Relaxed surfaces of Ti2B2Al (P-6m2)

Miller indices refer to the conventional cell with roughly a = 3.0 Å, c = 7.4 Å. A slab's termination, or an adsorbate's site, needn't be the most stable one. Unless it was free, the lattice is the bulk crystal's, which may come from another functional.

A (10-12) slab (6 Al, 12 B and 12 Ti atoms), relaxed in r2SCAN with the first 10 atoms held:
30
Lattice="3.0061 0 0 0 9.269 0 0 0 26.1869" pbc="T T F"
Al 0 1.222 11.658
B 1.503 5.857 11.658
Ti 0 7.637 11.818
Ti 1.503 3.589 12.215
B 0 5.369 12.375
B 0 4.394 13.811
Al 1.503 9.029 13.811
Ti 1.503 6.175 13.972
Ti 0 2.126 14.369
B 1.503 3.907 14.529
B 1.503 8.852 7.411
Ti 0 1.207 7.466
Al 0 4.035 7.487
Ti 1.503 6.505 7.944
B 0 8.295 7.983
Al 1.503 2.65 9.501
B 0 7.336 9.483
Ti 1.503 9.11 9.679
Ti 0 5.066 10.065
B 1.503 6.847 10.215
Al 0 7.601 15.918
B 1.503 2.912 15.963
Ti 0 4.681 16.163
Ti 1.503 0.655 16.515
B 0 2.404 16.679
Al 1.503 6.254 17.956
B 0 1.475 18.213
Ti 1.503 3.238 18.192
Ti 0 8.531 18.707
B 1.503 0.87 18.76

A (0001) slab (2 Al, 4 B and 4 Ti atoms), relaxed in r2SCAN with the first 4 atoms held:
10
Lattice="3.0061 0 0 -1.503 2.6033 0 0 0 27.7658" pbc="T T F"
B 1.503 0.868 11.184
B 0 1.736 11.184
Ti 0 0 12.747
Al 0 1.736 15.018
Al 0 1.736 7.399
Ti 0 0 9.616
Ti 0 0 17.284
B 1.503 0.868 18.836
B 0 1.736 18.849
Ti 0 0 20.392

A (10-17) slab (11 Al, 22 B and 22 Ti atoms), relaxed in r2SCAN with the first 23 atoms held:
55
Lattice="3.0061 0 0 1.503 19.771 0 0 0 27.4161" pbc="T T F"
Al 3.006 10.86 11.389
B 1.503 19.546 11.894
Ti 3.006 3.581 11.988
Ti 3.006 14.94 12.136
B 3.006 18.746 12.23
Al 1.503 8.461 12.399
B 3.006 17.146 12.904
Ti 1.503 1.181 12.998
Ti 1.503 12.541 13.146
B 1.503 16.347 13.24
Al 3.006 6.061 13.408
B 1.503 14.747 13.913
Ti 1.503 18.553 14.008
Ti 3.006 10.141 14.155
B 3.006 13.947 14.25
Al 1.503 3.662 14.418
B 3.006 12.347 14.923
Ti 3.006 16.153 15.017
Ti 1.503 7.742 15.165
B 1.503 11.547 15.26
Al 3.006 1.262 15.428
B 1.503 9.948 15.933
Ti 1.503 13.753 16.027
Al 1.503 0.57 7.464
Ti 1.503 4.774 8.172
Al 1.503 18.116 8.418
B 1.503 7.002 8.964
Ti 3.006 2.379 9.074
B 3.006 6.226 9.177
Al 3.006 15.695 9.412
B 3.006 4.603 9.891
Ti 3.006 8.339 9.892
B 1.503 3.789 10.214
Ti 3.006 19.722 10.155
Al 1.503 13.317 10.424
B 1.503 2.176 10.876
Ti 1.503 5.998 11.007
Ti 1.503 17.338 11.127
B 3.006 1.379 11.219
Ti 3.006 5.341 16.151
B 3.006 9.139 16.262
Al 3.006 18.907 16.359
B 3.006 7.535 16.947
Ti 3.006 11.336 17.029
Ti 1.503 2.896 17.14
Al 1.503 16.769 17.145
B 1.503 6.727 17.265
B 1.503 5.101 17.911
Ti 1.503 8.936 18.026
B 3.006 4.276 18.222
Ti 3.006 0.54 18.264
B 3.006 2.662 18.992
Ti 3.006 6.451 19.034
B 1.503 1.87 19.156
Ti 1.503 4.135 19.951

A (20-23) slab (9 Al, 18 B and 18 Ti atoms), relaxed in r2SCAN with the first 19 atoms held:
45
Lattice="3.0061 0 0 1.503 17.2108 0 0 0 24.8806" pbc="T T F"
B 3.006 15.242 10.507
Ti 1.503 13.455 10.571
Ti 3.006 8.226 10.83
B 1.503 6.44 10.894
Al 3.006 1.842 11.474
Ti 1.503 4.259 11.731
B 3.006 6.046 11.667
Ti 1.503 16.241 11.99
B 3.006 14.454 12.054
Al 1.503 9.856 12.634
B 1.503 14.061 12.827
Ti 3.006 12.274 12.891
Ti 1.503 7.045 13.15
B 3.006 5.258 13.214
Al 1.503 0.66 13.794
B 1.503 4.865 13.987
Ti 3.006 3.078 14.051
Ti 3.006 15.06 14.31
B 1.503 13.273 14.374
Ti 3.006 1.327 7.461
B 3.006 16.935 7.476
Al 1.503 12.12 8.138
B 1.503 16.404 8.098
Ti 3.006 14.63 8.287
Ti 1.503 9.305 8.479
B 3.006 7.684 8.623
Al 1.503 2.966 9.24
B 1.503 7.206 9.271
Ti 3.006 5.423 9.463
Ti 1.503 0.201 9.707
B 1.503 15.632 9.718
Al 3.006 10.997 10.31
Al 3.006 8.788 14.761
B 3.006 12.866 15.147
Ti 1.503 11.099 15.224
Ti 3.006 5.863 15.451
B 1.503 4.075 15.61
Al 1.503 16.815 15.955
B 3.006 3.539 16.233
Ti 1.503 1.962 16.407
Ti 1.503 13.893 16.537
Al 1.503 7.802 16.831
B 3.006 12.153 16.785
B 1.503 11.642 17.422
Ti 3.006 10.046 17.562

A (20-25) slab (11 Al, 22 B and 22 Ti atoms), relaxed in r2SCAN with the first 20 atoms held:
55
Lattice="3.0061 0 0 1.503 20.1159 0 0 0 25.2858" pbc="T T F"
Ti 1.503 8.723 10.677
Al 1.503 11.577 10.823
B 1.503 6.408 10.989
B 3.006 16.185 11.32
Ti 3.006 13.87 11.631
Ti 1.503 17.939 11.67
Al 3.006 0.677 11.816
B 1.503 15.624 11.981
B 1.503 5.285 12.312
Ti 1.503 2.97 12.624
Ti 3.006 7.038 12.662
Al 3.006 9.893 12.808
B 3.006 4.724 12.974
B 1.503 14.501 13.304
Ti 1.503 12.186 13.616
Ti 3.006 16.254 13.654
Al 3.006 19.109 13.801
B 3.006 13.939 13.966
B 3.006 3.6 14.297
Ti 3.006 1.286 14.609
B 3.006 19.626 7.434
Ti 3.006 1.127 7.659
Ti 3.006 17.28 7.735
Al 3.006 3.935 7.977
B 1.503 19.03 7.966
B 1.503 8.73 8.407
Ti 3.006 10.341 8.65
Ti 1.503 6.333 8.684
B 3.006 8.106 8.917
Al 3.006 13.173 8.953
B 1.503 17.909 9.338
Ti 1.503 15.584 9.614
Ti 3.006 19.643 9.716
Al 1.503 2.337 9.829
B 3.006 17.334 10
B 3.006 6.982 10.31
Ti 3.006 4.659 10.655
Ti 1.503 5.333 14.675
Al 1.503 8.256 14.751
B 1.503 3.008 14.954
B 3.006 12.789 15.278
Ti 3.006 10.494 15.601
Al 1.503 17.65 15.601
Ti 1.503 14.518 15.652
B 1.503 12.214 15.941
B 1.503 1.918 16.39
Ti 3.006 3.681 16.545
Al 3.006 6.707 16.629
Ti 3.006 19.787 16.655
B 3.006 1.269 16.875
Al 3.006 16.091 17.243
B 1.503 11.147 17.382
Ti 3.006 12.906 17.52
Ti 1.503 8.894 17.629
B 3.006 10.491 17.859

A (20-25) slab (11 Al, 22 B and 22 Ti atoms), relaxed in r2SCAN with the first 21 atoms held:
55
Lattice="3.0061 0 0 1.503 20.1159 0 0 0 25.782" pbc="T T F"
B 1.503 14.501 10.823
Ti 1.503 12.186 11.135
Ti 3.006 16.254 11.173
Al 3.006 19.109 11.32
B 3.006 13.939 11.485
B 3.006 3.6 11.816
Ti 3.006 1.286 12.128
Ti 1.503 5.354 12.166
Al 1.503 8.208 12.312
B 1.503 3.039 12.477
B 3.006 12.816 12.808
Ti 3.006 10.501 13.12
Ti 1.503 14.569 13.158
Al 1.503 17.424 13.304
B 1.503 12.255 13.47
B 1.503 1.916 13.801
Ti 3.006 19.717 14.112
Ti 3.006 3.669 14.151
Al 3.006 6.524 14.297
B 3.006 1.354 14.462
B 1.503 11.132 14.793
Al 1.503 2.256 7.538
B 3.006 7.016 7.906
Ti 1.503 8.623 8.131
Ti 3.006 4.601 8.176
B 1.503 6.395 8.418
Al 1.503 11.44 8.465
B 3.006 16.247 8.905
Ti 1.503 17.851 9.13
Ti 3.006 13.857 9.185
Al 3.006 0.682 9.397
B 1.503 15.626 9.421
B 1.503 5.293 9.807
Ti 1.503 2.979 10.18
Ti 3.006 7.036 10.186
Al 3.006 9.849 10.311
B 3.006 4.731 10.482
Ti 1.503 8.808 15.094
Ti 3.006 12.859 15.167
Al 3.006 15.782 15.239
B 3.006 10.533 15.442
B 3.006 0.217 15.788
Ti 1.503 1.952 16.147
Ti 1.503 18.018 16.071
Al 1.503 4.974 16.156
B 3.006 19.746 16.437
B 3.006 9.442 16.862
Ti 1.503 11.198 17.038
Ti 3.006 7.189 17.133
Al 1.503 14.232 17.106
B 1.503 8.781 17.345
B 3.006 18.636 17.824
Ti 3.006 0.251 18.053
Ti 3.006 16.403 18.108
B 1.503 17.997 18.325

A (10-16) slab (9 Al, 18 B and 18 Ti atoms), relaxed in r2SCAN with the first 20 atoms held:
45
Lattice="3.0061 0 0 0 17.4008 0 0 0 27.1935" pbc="T T F"
Ti 0 4.068 11.813
B 0 0.264 11.939
Al 1.503 8.964 11.939
B 1.503 16.885 12.321
Ti 1.503 13.081 12.448
Ti 1.503 1.731 12.96
Al 0 6.627 13.086
B 1.503 15.327 13.086
B 0 14.548 13.469
Ti 0 10.744 13.595
Ti 0 16.795 14.107
Al 1.503 4.29 14.234
B 0 12.991 14.234
B 1.503 12.212 14.616
Ti 1.503 8.407 14.742
Ti 1.503 14.458 15.254
Al 0 1.953 15.381
B 1.503 10.654 15.381
B 0 9.875 15.763
Ti 0 6.07 15.89
Al 1.503 0.743 7.461
Al 0 16.042 8.565
Ti 0 2.625 9.004
B 0 4.965 9.72
Al 1.503 13.678 9.679
B 1.503 4.186 9.94
Ti 1.503 0.347 10.2
Ti 1.503 6.342 10.564
B 1.503 2.619 10.771
Al 0 11.36 10.832
B 0 1.834 11.169
Ti 0 15.416 11.304
Ti 0 12.101 16.397
B 0 8.312 16.542
Al 1.503 17.198 16.458
B 1.503 7.525 16.909
Ti 1.503 3.707 16.997
Ti 1.503 9.777 17.531
B 1.503 5.942 17.657
B 0 5.137 18.01
Ti 0 1.403 18.239
Ti 0 7.354 18.693
B 0 3.571 18.848
B 1.503 2.781 19.048
Ti 1.503 5.078 19.741

A (10-13) slab (6 Al, 12 B and 12 Ti atoms), relaxed in r2SCAN with the first 10 atoms held:
30
Lattice="3.0061 0 0 1.503 10.9453 0 0 0 24.7315" pbc="T T F"
B 3.006 6.611 10.998
Ti 3.006 4.277 11.098
Ti 1.503 8.325 11.505
B 1.503 5.992 11.606
Al 3.006 0.209 11.91
B 1.503 4.753 12.822
Ti 1.503 2.42 12.922
Ti 3.006 6.468 13.329
B 3.006 4.134 13.43
Al 3.006 9.297 13.734
B 3.006 10.398 7.443
Ti 3.006 8.031 7.528
Ti 3.006 1.047 7.813
B 1.503 9.754 7.916
Al 3.006 3.832 8.369
Ti 1.503 6.167 9.246
B 1.503 8.51 9.181
Ti 3.006 10.201 9.715
B 3.006 7.875 9.788
Al 1.503 2.044 10.079
B 3.006 2.854 14.63
Ti 3.006 0.522 14.757
B 1.503 2.217 15.24
Ti 1.503 4.545 15.163
Al 1.503 7.685 15.391
B 1.503 1.024 16.594
Ti 3.006 9.708 16.652
Ti 3.006 2.771 16.875
Al 3.006 5.982 16.879
B 3.006 0.34 17.02

A (10-15) slab (8 Al, 16 B and 16 Ti atoms), relaxed in r2SCAN with the first 18 atoms held:
40
Lattice="3.0061 0 0 1.503 15.1075 0 0 0 26.398" pbc="T T F"
Al 3.006 7.334 11.119
Ti 3.006 11.477 11.314
Ti 1.503 2.443 11.365
B 3.006 13.766 11.78
B 1.503 13.019 12.221
Al 1.503 5.091 12.441
Ti 1.503 9.234 12.636
Ti 3.006 0.2 12.687
B 1.503 11.523 13.102
B 3.006 10.775 13.542
Al 3.006 2.848 13.762
Ti 3.006 6.991 13.957
Ti 3.006 13.064 14.008
B 3.006 9.28 14.423
B 1.503 8.532 14.863
Al 1.503 0.605 15.084
Ti 1.503 4.748 15.279
Ti 1.503 10.821 15.329
Ti 3.006 3.15 7.445
B 3.006 5.47 7.942
B 1.503 4.727 8.246
Ti 1.503 0.954 8.661
Ti 1.503 6.92 8.675
B 1.503 3.213 9.168
B 3.006 2.447 9.602
Al 1.503 9.479 9.875
Ti 1.503 13.734 9.999
Ti 3.006 4.72 10.088
B 3.006 0.909 10.446
B 1.503 0.164 10.894
B 1.503 7.02 15.73
B 3.006 6.255 16.166
Al 1.503 13.559 16.291
Ti 3.006 8.542 16.646
Ti 3.006 2.546 16.661
B 3.006 4.759 17.176
B 1.503 3.981 17.403
Al 3.006 11.526 17.569
Ti 1.503 6.385 17.88
Al 1.503 9.508 18.689

A (10-14) slab (7 Al, 14 B and 14 Ti atoms), relaxed in r2SCAN with the first 12 atoms held:
35
Lattice="3.0061 0 0 0 12.9322 0 0 0 25.7355" pbc="T T F"
B 1.503 1.053 11.182
Ti 1.503 3.378 11.411
Ti 1.503 10.264 11.981
Al 1.503 6.122 12.211
B 1.503 12.588 12.211
B 0 11.889 12.725
Ti 0 1.282 12.955
Ti 0 8.167 13.525
Al 0 4.026 13.754
B 0 10.492 13.754
B 1.503 9.793 14.269
Ti 1.503 12.117 14.499
Ti 0 3.675 7.435
B 0 6.028 7.693
B 1.503 5.321 8.074
Ti 1.503 7.548 8.272
Ti 1.503 1.607 8.872
B 1.503 3.909 9.145
Al 1.503 10.222 9.207
B 0 3.194 9.657
Ti 0 5.507 9.906
Ti 0 12.355 10.437
B 0 1.75 10.652
Al 0 8.212 10.656
Ti 1.503 6.039 15.07
Al 1.503 2.127 15.206
B 1.503 8.364 15.279
B 0 7.645 15.789
Ti 0 9.963 16.032
Al 0 0.238 16.597
Ti 0 4.027 16.699
B 0 6.275 16.953
B 1.503 5.533 17.28
Ti 1.503 7.966 17.484
Al 1.503 11.293 17.856
